Relaxed structures from a DFT study of a C dangling bond (backed by three Si) near the interface of Al2O3 on 4H-SiC(0001)

They can include metastable forms and reference structures, such as a clean host or a free molecule. Learned potentials proposed many of the starting structures, and made any amorphous part.

A reaction's end (Al50C75H5O81Si75, charge +1), relaxed in r2SCAN:
286
Lattice="11.0974 0 0 -0.4268 11.0892 0 0.2194 0.2714 24.2736" pbc="T T T"
C 8.156 0.764 0.102
C 7.292 3.733 0.203
C 4.27 4.426 0.167
C 6.477 6.64 0.214
C 0.429 8.191 0.198
C 5.574 9.61 0.171
C 0.045 0.058 0.277
C 5.167 1.502 0.306
C 10.315 3.043 0.277
C 3.431 7.507 0.271
C 8.66 8.904 0.255
C 2.579 10.464 0.271
C 2.216 2.323 0.362
C 1.317 5.241 0.373
C 9.44 5.993 0.405
Si 6.463 0.239 0.798
Si 8.503 2.462 0.782
Si 5.585 3.257 0.841
Si 4.732 6.178 0.763
Si 6.878 8.386 0.788
Si 0.509 1.756 0.889
Si 7.711 5.437 0.901
Si 1.714 7.03 0.871
Si 3.916 9.198 0.898
Si 0.871 9.875 0.876
Si 8.986 10.666 0.854
Si 3.492 1.053 0.977
Si 2.643 4.039 1.005
Si 9.904 7.718 0.991
Si 10.747 4.91 1.072
H 10.272 3.233 1.377
C 6.461 0.287 2.717
C 8.59 2.512 2.71
C 5.594 3.261 2.745
C 4.728 6.218 2.701
C 6.897 8.429 2.708
C 9.014 10.659 2.748
C 3.466 1.05 2.82
C 0.487 1.796 2.772
C 2.615 4.018 2.844
C 7.723 5.465 2.78
C 1.745 6.965 2.775
C 9.874 7.702 2.84
C 3.883 9.198 2.772
C 0.906 9.919 2.768
C 10.712 4.75 2.878
Si 1.755 0.546 3.424
Si 9.859 1.287 3.396
Si 6.878 2.017 3.369
Si 3.908 2.779 3.439
Si 8.977 4.235 3.435
Si 6.007 4.989 3.389
Si 3.044 5.755 3.419
Si 8.15 7.2 3.41
Si 5.178 7.941 3.36
Si 2.183 8.69 3.416
Si 10.293 9.437 3.422
Si 7.306 10.152 3.378
Si 4.337 10.901 3.415
Si 0.916 3.508 3.464
Si 0.059 6.494 3.48
C 1.755 0.551 5.305
C 9.865 1.297 5.289
C 6.878 2.025 5.272
C 3.897 2.772 5.316
C 0.906 3.506 5.33
C 9.003 4.24 5.312
C 6.016 4.991 5.284
C 3.04 5.738 5.308
C 0.054 6.47 5.342
C 8.153 7.205 5.298
C 5.172 7.943 5.268
C 2.184 8.684 5.304
C 10.294 9.435 5.304
C 7.305 10.156 5.276
C 4.322 10.902 5.298
Si 6.456 0.299 5.918
Si 3.467 1.043 5.932
Si 0.475 1.778 5.941
Si 8.575 2.517 5.931
Si 5.609 3.266 5.924
Si 2.618 4.008 5.943
Si 7.723 5.483 5.929
Si 4.748 6.226 5.929
Si 9.86 7.708 5.937
Si 6.873 8.437 5.923
Si 3.896 9.174 5.927
Si 0.905 9.913 5.938
Si 9.007 10.659 5.923
Si 10.715 4.738 5.952
Si 1.764 6.962 5.954
C 6.446 0.297 7.8
C 3.465 1.044 7.809
C 0.48 1.777 7.819
C 8.572 2.519 7.815
C 5.612 3.27 7.807
C 2.616 4.003 7.823
C 10.717 4.736 7.827
C 7.735 5.487 7.807
C 4.749 6.225 7.815
C 1.76 6.951 7.832
C 9.864 7.708 7.808
C 6.871 8.437 7.808
C 3.89 9.175 7.819
C 0.909 9.905 7.817
C 9.006 10.661 7.804
Si 8.14 0.79 8.444
Si 5.177 1.541 8.43
Si 10.283 3.002 8.444
Si 4.328 4.497 8.446
Si 8.576 8.934 8.446
Si 10.723 11.133 8.441
Si 2.193 2.276 8.452
Si 7.312 3.778 8.461
Si 1.33 5.225 8.465
Si 9.439 5.988 8.451
Si 6.459 6.71 8.462
Si 3.467 7.451 8.462
Si 0.474 8.179 8.459
Si 5.597 9.663 8.465
Si 2.611 10.413 8.458
C 8.119 0.784 10.338
C 5.176 1.553 10.3
C 10.271 2.988 10.322
C 4.328 4.49 10.339
C 9.456 6.003 10.321
C 6.465 6.705 10.347
C 8.572 8.94 10.322
C 10.727 11.119 10.323
C 2.198 2.281 10.359
C 7.322 3.798 10.374
C 1.328 5.206 10.366
C 3.456 7.444 10.358
C 0.482 8.165 10.35
C 5.585 9.657 10.369
C 2.61 10.424 10.36
Si 0.475 1.764 10.911
Si 8.554 2.505 10.904
Si 5.621 3.268 10.929
Si 8.996 10.658 10.915
Si 6.405 0.297 10.985
Si 3.488 1.066 10.963
Si 2.624 4.004 10.952
Si 10.69 4.729 10.95
Si 7.785 5.542 11.042
Si 4.763 6.221 10.956
Si 1.751 6.921 10.971
Si 9.856 7.724 10.968
Si 6.873 8.425 11.005
Si 3.877 9.166 10.965
Si 0.906 9.885 10.958
H 0.505 1.718 12.385
H 4.73 6.191 12.447
O 10.584 4.671 12.534
O 9.072 10.739 12.549
O 6.182 0.354 12.616
O 3.63 1.154 12.64
O 8.433 2.446 12.565
O 5.607 3.196 12.6
O 2.772 4.017 12.632
O 1.831 6.872 12.634
O 9.745 7.9 12.621
O 6.908 8.29 12.604
O 3.755 9.257 12.617
O 0.888 9.691 12.604
O 8.004 5.702 12.674
Al 4.251 10.831 13.481
Al 4.01 2.905 13.565
Al 8.112 7.433 13.563
Al 9.351 4.118 13.662
Al 2.008 8.488 13.678
Al 10.166 9.441 13.694
Al 9.566 1.055 13.756
Al 6.902 2.362 13.754
Al 2.552 5.431 13.926
O 10.323 2.632 14.141
O 10.486 11.13 14.413
O 7.962 1.032 14.61
O 5.135 1.949 14.64
O 7.733 3.773 14.595
O 8.696 8.918 14.62
O 2.715 10.149 14.604
O 3.932 4.401 14.728
O 2.877 7.093 14.728
O 0.468 8.75 14.773
O 2.04 1.698 14.881
Al 1.103 11.072 14.861
O 1.263 4.565 14.958
Al 0.706 2.817 15.055
O 9.754 5.245 15.053
O 5.155 10.458 15.134
O 7.612 6.83 15.244
Al 7.93 5.144 15.725
Al 6.684 11.18 15.778
Al 0.133 5.507 15.968
Al 3.826 9.617 16.063
Al 4.732 1.385 16.25
Al 8.144 8.387 16.219
Al 4.437 4.404 16.413
Al 2.845 7.168 16.485
O 10.959 2.395 16.638
O 0.98 6.893 16.639
Al 0.376 8.62 16.595
O 0.592 10.674 16.607
O 6.226 4.393 16.755
O 4.537 8.005 16.817
O 6.392 1.379 16.897
O 2.317 8.886 16.858
O 7.366 10.016 16.904
O 3.475 11.122 17.031
O 4.045 2.786 17.137
O 9.703 8.459 17.15
O 8.866 5.057 17.32
O 3.253 5.541 17.267
Al 0.235 0.936 17.539
O 0.328 4.713 17.627
Al 6.849 2.951 17.671
Al 10.026 3.573 17.743
O 7.296 7.447 17.725
Al 1.923 10.45 17.852
O 8.524 2.61 18.066
Al 5.629 7.778 18.194
O 1.836 1.109 18.369
Al 1.863 5.18 18.39
Al 8.646 6.473 18.356
O 9.668 11.233 18.549
Al 3.263 2.13 18.575
O 0.577 9.071 18.617
Al 7.115 10.313 18.682
O 5.54 9.478 18.89
Al 9.897 9.073 18.96
O 2.358 3.572 19.206
O 10.601 2.655 19.257
O 6.168 3.454 19.347
Al 9.147 1.47 19.389
O 9.821 7.24 19.423
O 2.681 10.011 19.363
O 4.587 1.192 19.474
O 5.364 6.45 19.503
O 7.36 0.812 19.562
O 8.192 9.308 19.611
O 1.681 6.438 19.674
Al 4.301 10.474 19.66
O 8.145 5.498 19.775
Al 1.783 8.419 19.815
Al 6.478 5.107 19.925
Al 0.993 2.849 20.115
Al 5.925 2.036 20.429
O 3.384 8.123 20.588
Al 9.426 6.283 20.912
O 1.511 1.369 21.031
Al 4.431 6.884 21.034
O 10.212 9.687 20.967
O 9.61 1.153 21.196
O 0.678 4.177 21.227
Al 1.522 5.813 21.404
Al 8.514 9.18 21.4
O 4.509 10.327 21.429
Al 11.151 0.262 21.473
O 1.368 9.053 21.516
O 4.425 2.557 21.599
O 3.42 5.47 21.595
O 8.286 7.389 21.718
O 7.194 2.33 21.789
O 6.438 5.139 21.773
O 11.01 6.806 21.752
O 5.725 7.871 21.844
Al 3.025 9.326 22.021
O 7.263 10.345 21.965
Al 2.987 1.439 22.103
O 9.241 4.669 22.056
Al 8.245 0.928 22.354
Al 7.632 3.945 22.507
Al -0.015 8.515 22.51
Al 5.744 9.588 22.476
Al 3.944 4.06 22.6
Al 6.877 6.779 22.558
Al 10.845 4.295 22.759
O 2.743 10.957 23.022
O 0.375 0.399 23.133
O 3.523 8.049 23.122
O 9.363 9.149 23.12
O 2.6 2.813 23.168
O 1.248 5.268 23.234
H 5.357 1.767 23.486
H 9.713 6.339 23.593

A reaction's end (Al50C75H5O81Si75, charge +1), relaxed in r2SCAN:
286
Lattice="11.0974 0 0 -0.4268 11.0892 0 0.2194 0.2714 24.2736" pbc="T T T"
C 8.126 0.85 0.102
C 10.311 3.057 0.209
C 7.29 3.76 0.205
C 4.266 4.431 0.169
C 6.473 6.657 0.215
C 0.447 8.188 0.194
C 8.521 9.051 0.18
C 5.543 9.637 0.173
C 0.026 0.069 0.286
C 5.146 1.516 0.308
C 3.431 7.51 0.269
C 2.556 10.47 0.276
C 2.197 2.325 0.366
C 1.282 5.218 0.372
C 9.447 5.929 0.41
Si 6.45 0.273 0.802
Si 8.576 2.544 0.789
Si 5.588 3.266 0.84
Si 4.73 6.175 0.764
Si 6.804 8.4 0.797
Si 8.942 10.794 0.84
Si 0.449 1.824 0.876
Si 7.702 5.445 0.905
Si 1.734 6.986 0.87
Si 3.892 9.209 0.903
Si 0.853 9.893 0.895
Si 3.469 1.064 0.98
Si 2.631 4.037 1.001
Si 10.711 4.681 1.058
Si 10.137 7.458 1.061
H 9.15 8.732 1.054
C 6.456 0.289 2.719
C 8.589 2.513 2.72
C 5.593 3.259 2.745
C 4.731 6.213 2.702
C 6.899 8.428 2.706
C 9.006 10.654 2.734
C 3.462 1.046 2.822
C 0.482 1.784 2.77
C 2.611 4.009 2.845
C 7.726 5.458 2.783
C 1.752 6.948 2.776
C 3.881 9.193 2.775
C 0.909 9.908 2.775
C 10.714 4.718 2.884
C 9.899 7.665 2.855
Si 1.75 0.545 3.422
Si 9.859 1.293 3.395
Si 6.881 2.019 3.367
Si 3.906 2.775 3.438
Si 8.988 4.219 3.439
Si 6.009 4.982 3.391
Si 3.049 5.739 3.422
Si 8.148 7.182 3.407
Si 5.175 7.934 3.365
Si 2.184 8.677 3.42
Si 10.299 9.432 3.415
Si 7.3 10.155 3.377
Si 4.333 10.9 3.416
Si 0.909 3.487 3.466
Si 0.083 6.436 3.497
C 1.754 0.542 5.305
C 9.864 1.289 5.29
C 6.877 2.02 5.273
C 3.898 2.766 5.317
C 0.908 3.494 5.337
C 9.003 4.234 5.319
C 6.017 4.986 5.286
C 3.043 5.729 5.311
C 8.156 7.2 5.293
C 5.173 7.937 5.27
C 2.184 8.673 5.306
C 10.291 9.425 5.296
C 7.304 10.152 5.273
C 4.321 10.896 5.299
C 0.059 6.454 5.353
Si 6.454 0.295 5.918
Si 3.465 1.037 5.931
Si 0.475 1.769 5.943
Si 8.574 2.51 5.932
Si 5.609 3.259 5.925
Si 2.619 3.998 5.946
Si 7.724 5.475 5.93
Si 4.75 6.219 5.932
Si 9.862 7.698 5.935
Si 6.874 8.432 5.922
Si 3.896 9.169 5.929
Si 0.905 9.906 5.936
Si 9.005 10.653 5.921
Si 10.716 4.723 5.959
Si 1.768 6.952 5.96
C 6.446 0.291 7.8
C 3.464 1.038 7.81
C 0.48 1.769 7.822
C 8.573 2.513 7.817
C 5.612 3.264 7.808
C 2.617 3.996 7.826
C 10.718 4.728 7.833
C 7.736 5.482 7.808
C 4.75 6.219 7.817
C 1.762 6.944 7.835
C 9.865 7.701 7.807
C 6.872 8.431 7.807
C 3.89 9.169 7.819
C 0.908 9.898 7.816
C 9.007 10.653 7.803
Si 8.14 0.784 8.444
Si 5.177 1.535 8.431
Si 10.284 2.994 8.447
Si 4.329 4.491 8.448
Si 8.577 8.927 8.445
Si 10.723 11.126 8.441
Si 2.193 2.269 8.454
Si 7.313 3.772 8.462
Si 1.332 5.217 8.468
Si 9.44 5.981 8.452
Si 6.46 6.704 8.463
Si 3.468 7.445 8.465
Si 0.475 8.172 8.459
Si 5.597 9.658 8.465
Si 2.611 10.408 8.457
C 8.119 0.778 10.338
C 5.177 1.548 10.3
C 10.272 2.983 10.326
C 4.328 4.485 10.341
C 9.457 5.998 10.321
C 6.466 6.7 10.348
C 8.573 8.935 10.321
C 10.727 11.113 10.322
C 2.198 2.276 10.361
C 7.323 3.794 10.375
C 1.33 5.201 10.369
C 3.457 7.44 10.36
C 0.483 8.16 10.35
C 5.585 9.652 10.37
C 2.61 10.419 10.36
Si 0.476 1.758 10.912
Si 8.554 2.499 10.905
Si 5.622 3.264 10.929
Si 8.997 10.653 10.915
Si 6.405 0.292 10.985
Si 3.489 1.062 10.964
Si 2.625 3.999 10.954
Si 10.691 4.725 10.951
Si 7.787 5.538 11.043
Si 4.764 6.215 10.957
Si 1.752 6.916 10.973
Si 9.857 7.72 10.968
Si 6.873 8.42 11.005
Si 3.877 9.162 10.966
Si 0.907 9.88 10.957
H 0.507 1.709 12.387
H 4.731 6.187 12.449
O 10.587 4.672 12.535
O 9.074 10.737 12.549
O 6.182 0.347 12.616
O 3.631 1.152 12.642
O 8.433 2.441 12.566
O 5.608 3.195 12.6
O 2.772 4.015 12.634
O 1.833 6.869 12.637
O 9.747 7.898 12.621
O 6.909 8.286 12.603
O 3.753 9.255 12.619
O 0.888 9.688 12.602
O 8.007 5.699 12.675
Al 4.25 10.83 13.481
Al 4.011 2.908 13.566
Al 8.115 7.433 13.562
Al 9.353 4.123 13.663
Al 2.009 8.49 13.677
Al 10.167 9.443 13.692
Al 9.566 1.057 13.754
Al 6.904 2.364 13.755
Al 2.551 5.435 13.928
O 10.324 2.635 14.139
O 10.488 11.133 14.411
O 7.963 1.034 14.61
O 5.14 1.954 14.639
O 7.735 3.774 14.594
O 8.696 8.919 14.617
O 2.714 10.153 14.606
O 3.934 4.406 14.727
O 2.876 7.098 14.731
O 0.469 8.756 14.773
O 2.042 1.704 14.88
Al 1.103 11.079 14.865
O 1.264 4.569 14.961
Al 0.707 2.821 15.054
O 9.756 5.249 15.054
O 5.152 10.466 15.14
O 7.614 6.832 15.243
Al 7.93 5.144 15.724
Al 6.686 11.185 15.779
Al 0.134 5.51 15.973
Al 3.821 9.624 16.067
Al 4.738 1.387 16.247
Al 8.144 8.39 16.216
Al 4.438 4.411 16.412
Al 2.842 7.173 16.488
O 10.958 2.399 16.636
O 0.977 6.899 16.64
Al 0.378 8.628 16.59
O 0.591 10.686 16.614
O 6.229 4.399 16.753
O 4.532 8.015 16.822
O 6.396 1.384 16.899
O 2.31 8.893 16.862
O 7.369 10.021 16.903
O 3.471 11.131 17.033
O 4.051 2.79 17.13
O 9.706 8.472 17.141
O 8.866 5.056 17.318
O 3.253 5.548 17.268
Al 0.232 0.947 17.552
O 0.331 4.717 17.634
Al 6.849 2.959 17.674
Al 10.029 3.575 17.743
O 7.294 7.455 17.724
Al 1.919 10.458 17.857
O 8.524 2.617 18.075
Al 5.627 7.786 18.197
O 1.837 1.118 18.382
Al 1.866 5.188 18.4
Al 8.632 6.464 18.356
Al 3.274 2.134 18.568
O 0.57 9.082 18.633
O 9.669 11.23 18.558
Al 7.117 10.322 18.68
Al 9.888 9.059 18.939
O 5.544 9.486 18.893
O 10.614 2.638 19.243
O 2.373 3.575 19.199
O 6.159 3.463 19.344
Al 9.148 1.472 19.393
O 9.812 7.239 19.412
O 2.685 10.016 19.36
O 4.592 1.199 19.472
O 5.358 6.462 19.508
O 7.365 0.815 19.569
O 8.198 9.321 19.612
O 1.685 6.45 19.68
Al 4.303 10.482 19.659
O 8.131 5.503 19.771
Al 1.783 8.425 19.823
Al 6.467 5.115 19.93
Al 1.008 2.844 20.098
Al 5.92 2.051 20.434
O 3.387 8.139 20.595
Al 9.428 6.285 20.913
O 1.505 1.374 21.049
Al 4.426 6.894 21.042
O 10.198 9.673 21.034
O 9.615 1.163 21.203
O 0.68 4.186 21.184
Al 1.502 5.821 21.418
Al 8.495 9.181 21.397
O 4.511 10.345 21.43
Al 11.151 0.267 21.481
O 1.373 9.082 21.519
O 4.423 2.566 21.598
O 3.416 5.482 21.601
O 11.008 6.848 21.741
O 8.279 7.399 21.706
O 7.196 2.354 21.782
O 6.434 5.154 21.777
O 5.724 7.89 21.848
O 9.245 4.695 22.022
Al 3.029 9.339 22.024
O 7.274 10.36 21.99
Al 2.993 1.447 22.109
Al 8.244 0.962 22.359
Al 7.647 3.967 22.509
Al -0.024 8.544 22.495
Al 5.74 9.608 22.479
Al 3.935 4.07 22.605
Al 6.875 6.789 22.556
Al 10.843 4.197 22.72
O 2.746 10.965 23.029
O 0.364 0.275 23.142
O 3.521 8.055 23.123
O 2.599 2.818 23.169
O 1.22 5.26 23.221
O 9.322 9.09 23.19
H 5.345 1.777 23.488
H 9.755 6.27 23.601

A reaction's end (Al50C75H5O81Si75, charge +1), relaxed in r2SCAN:
286
Lattice="11.0974 0 0 -0.4268 11.0892 0 0.2194 0.2714 24.2736" pbc="T T T"
C 8.161 0.784 0.114
C 8.925 8.978 0.071
C 10.317 3.06 0.222
C 7.303 3.733 0.208
C 4.263 4.4 0.178
C 6.444 6.605 0.235
C 0.481 8.164 0.241
C 5.543 9.61 0.179
C 0.081 0.104 0.277
C 5.168 1.491 0.314
C 3.422 7.485 0.283
C 2.576 10.465 0.27
C 2.21 2.314 0.379
C 1.285 5.203 0.381
C 9.44 5.96 0.421
Si 6.478 0.256 0.817
Si 8.596 2.51 0.792
Si 5.6 3.244 0.844
Si 4.686 6.127 0.776
Si 9.022 10.722 0.825
Si 0.46 1.835 0.898
Si 7.721 5.417 0.92
Si 1.715 6.969 0.899
Si 6.511 8.271 0.946
Si 3.86 9.19 0.912
Si 0.87 9.886 0.882
Si 3.483 1.055 0.985
Si 2.622 4.023 1.013
Si 9.948 7.656 0.974
Si 10.693 4.713 1.052
C 6.452 0.277 2.726
C 8.585 2.502 2.724
C 4.71 6.198 2.715
C 6.873 8.412 2.735
C 9.008 10.641 2.726
C 3.459 1.037 2.828
C 0.479 1.788 2.786
C 5.588 3.247 2.75
C 7.715 5.448 2.794
C 1.738 6.941 2.793
C 9.857 7.693 2.823
C 3.866 9.184 2.784
C 0.899 9.909 2.771
C 2.603 4 2.856
C 10.702 4.722 2.882
Si 1.742 0.542 3.426
Si 9.856 1.285 3.394
Si 6.879 2.012 3.373
Si 3.899 2.767 3.445
Si 8.985 4.211 3.442
Si 6 4.969 3.401
Si 3.024 5.728 3.439
Si 8.15 7.169 3.414
Si 5.126 7.914 3.403
Si 2.161 8.672 3.425
Si 10.285 9.425 3.414
Si 7.302 10.158 3.378
Si 4.325 10.893 3.424
Si 0.895 3.493 3.474
Si 0.042 6.457 3.467
C 1.748 0.538 5.31
C 9.857 1.281 5.292
C 6.87 2.012 5.277
C 3.89 2.759 5.323
C 0.898 3.494 5.343
C 8.994 4.227 5.322
C 6.007 4.978 5.293
C 3.031 5.722 5.322
C 0.041 6.457 5.337
C 8.145 7.193 5.297
C 5.16 7.928 5.288
C 2.174 8.671 5.311
C 10.285 9.422 5.299
C 7.299 10.143 5.272
C 4.315 10.888 5.305
Si 6.449 0.288 5.922
Si 3.458 1.031 5.938
Si 0.468 1.766 5.946
Si 8.569 2.503 5.936
Si 5.601 3.251 5.932
Si 7.716 5.467 5.935
Si 4.737 6.205 5.945
Si 9.855 7.696 5.937
Si 6.869 8.425 5.928
Si 3.881 9.166 5.94
Si 0.896 9.903 5.941
Si 9.002 10.647 5.925
Si 2.608 3.991 5.954
Si 10.707 4.725 5.957
Si 1.75 6.947 5.958
C 6.441 0.284 7.803
C 3.458 1.032 7.815
C 0.473 1.765 7.825
C 8.567 2.507 7.82
C 5.606 3.258 7.813
C 2.61 3.99 7.832
C 10.71 4.725 7.833
C 7.728 5.477 7.811
C 4.742 6.212 7.825
C 1.752 6.939 7.835
C 9.856 7.697 7.809
C 6.865 8.425 7.811
C 3.882 9.164 7.826
C 0.901 9.894 7.82
C 8.999 10.648 7.806
Si 8.135 0.779 8.449
Si 5.172 1.529 8.436
Si 10.278 2.991 8.45
Si 8.571 8.923 8.45
Si 10.716 11.122 8.445
Si 2.186 2.264 8.459
Si 7.307 3.767 8.465
Si 4.322 4.484 8.455
Si 1.324 5.213 8.471
Si 9.433 5.977 8.455
Si 6.454 6.698 8.469
Si 3.458 7.438 8.468
Si 0.467 8.168 8.462
Si 5.59 9.652 8.469
Si 2.603 10.403 8.464
C 8.114 0.775 10.342
C 5.173 1.542 10.305
C 10.267 2.979 10.329
C 4.324 4.479 10.345
C 9.451 5.994 10.323
C 8.567 8.931 10.325
C 10.722 11.108 10.325
C 2.194 2.271 10.366
C 7.317 3.79 10.376
C 1.325 5.197 10.371
C 6.461 6.695 10.353
C 3.45 7.433 10.362
C 0.477 8.155 10.353
C 5.58 9.644 10.371
C 2.605 10.415 10.366
Si 0.47 1.753 10.915
Si 8.548 2.498 10.909
Si 5.618 3.259 10.934
Si 8.992 10.65 10.92
Si 6.4 0.284 10.989
Si 3.485 1.058 10.97
Si 2.62 3.994 10.959
Si 10.687 4.722 10.954
Si 7.783 5.533 11.046
Si 4.758 6.21 10.96
Si 1.746 6.911 10.976
Si 9.852 7.715 10.971
Si 6.868 8.415 11.009
Si 3.872 9.155 10.969
Si 0.901 9.874 10.961
H 0.503 1.703 12.389
O 10.586 4.678 12.537
H 4.725 6.184 12.452
O 6.175 0.326 12.616
O 3.632 1.148 12.647
O 8.425 2.449 12.569
O 5.608 3.193 12.603
O 2.771 4.011 12.638
O 1.83 6.864 12.639
O 9.745 7.894 12.623
O 6.907 8.283 12.608
O 3.747 9.244 12.622
O 0.883 9.678 12.606
O 9.072 10.737 12.553
O 8.007 5.695 12.678
Al 4.246 10.821 13.479
Al 4.009 2.903 13.575
Al 8.118 7.433 13.566
Al 9.354 4.129 13.668
Al 2.008 8.484 13.683
Al 10.179 9.439 13.699
Al 9.573 1.057 13.754
Al 6.909 2.384 13.77
Al 2.559 5.436 13.927
O 10.329 2.636 14.127
O 10.502 11.135 14.405
O 7.969 1.04 14.607
O 5.156 1.968 14.646
O 7.745 3.784 14.61
O 8.704 8.923 14.621
O 2.718 10.161 14.604
O 3.942 4.408 14.727
O 2.887 7.098 14.726
O 0.47 8.738 14.78
O 2.052 1.722 14.869
Al 1.116 11.096 14.866
Al 0.71 2.834 15.042
O 1.272 4.577 14.957
O 9.768 5.243 15.065
O 5.153 10.482 15.143
O 7.625 6.831 15.242
Al 7.949 5.154 15.749
Al 6.699 11.184 15.773
Al 0.147 5.512 15.98
Al 3.831 9.629 16.07
Al 4.761 1.381 16.248
Al 8.15 8.389 16.218
Al 4.459 4.41 16.409
Al 2.864 7.175 16.482
O 10.961 2.415 16.62
O 1.001 6.893 16.65
Al 0.388 8.616 16.603
O 0.603 10.696 16.604
O 6.248 4.403 16.764
O 4.55 8.015 16.811
O 2.331 8.895 16.849
O 6.417 1.382 16.905
O 7.371 10.015 16.892
O 3.481 11.136 17.042
O 4.077 2.788 17.13
O 9.708 8.438 17.161
O 8.899 5.098 17.344
O 3.278 5.548 17.262
Al 0.233 0.962 17.533
O 0.354 4.714 17.636
Al 6.856 2.96 17.685
Al 10.041 3.59 17.746
O 7.304 7.455 17.714
Al 1.922 10.452 17.858
O 8.533 2.644 18.091
Al 5.644 7.79 18.188
O 1.841 1.121 18.371
Al 1.892 5.184 18.388
Al 8.694 6.543 18.363
O 9.629 11.235 18.48
Al 3.289 2.125 18.559
O 0.603 9.081 18.585
Al 7.122 10.324 18.668
O 5.543 9.492 18.877
Al 9.917 9.156 18.962
O 10.642 2.615 19.22
O 2.399 3.573 19.186
Al 9.159 1.471 19.387
O 6.188 3.474 19.364
O 2.697 10.013 19.369
O 4.609 1.204 19.475
O 5.373 6.465 19.505
O 9.85 7.3 19.467
O 7.376 0.812 19.576
O 8.168 9.292 19.592
O 1.71 6.436 19.676
Al 4.316 10.49 19.655
O 8.156 5.582 19.787
Al 1.784 8.421 19.816
Al 6.506 5.134 19.926
Al 1.036 2.826 20.074
Al 5.932 2.056 20.447
O 3.381 8.123 20.614
O 10.23 9.822 20.766
Al 9.453 6.315 20.938
O 1.549 1.366 21.013
Al 4.439 6.879 21.032
O 9.633 1.191 21.206
O 0.709 4.151 21.183
Al 8.616 9.218 21.344
Al 1.544 5.772 21.404
O 4.551 10.323 21.427
Al 11.184 0.282 21.48
O 1.372 9.099 21.522
O 4.433 2.55 21.614
O 3.444 5.458 21.596
O -0.022 6.808 21.747
O 7.21 2.343 21.799
O 6.479 5.163 21.781
O 8.348 7.45 21.81
O 5.736 7.868 21.855
O 9.272 4.697 22.022
Al 3.054 9.327 22.022
O 7.349 10.322 22.025
Al 2.981 1.436 22.12
Al 8.276 0.953 22.364
Al 7.676 3.96 22.51
Al 5.792 9.585 22.456
Al 3.938 4.046 22.612
Al 6.904 6.791 22.561
Al 0.156 8.403 22.587
Al 10.868 4.17 22.721
O 9.655 9.262 22.997
O 2.781 10.947 23.029
O 0.457 0.5 23.136
O 3.505 8.034 23.137
O 2.607 2.806 23.183
O 1.251 5.229 23.224
H 5.362 1.758 23.493
H 9.706 6.251 23.607
H 8.081 8.955 24.167
